Relaxed crystal structures

Li2CdSnS4 (I-42m), relaxed in r2SCAN+rVV10:
{"group": "I-42m", "cell": {"a": 5.64, "c": 11.222}, "sites": [["Cd", "2a", 0, 0, 0], ["Sn", "2b", 0, 0, 0.5], ["Li", "4d", 0, 0.5, 0.25], ["S", "8i", 0.2609, 0.2609, 0.1305]]}
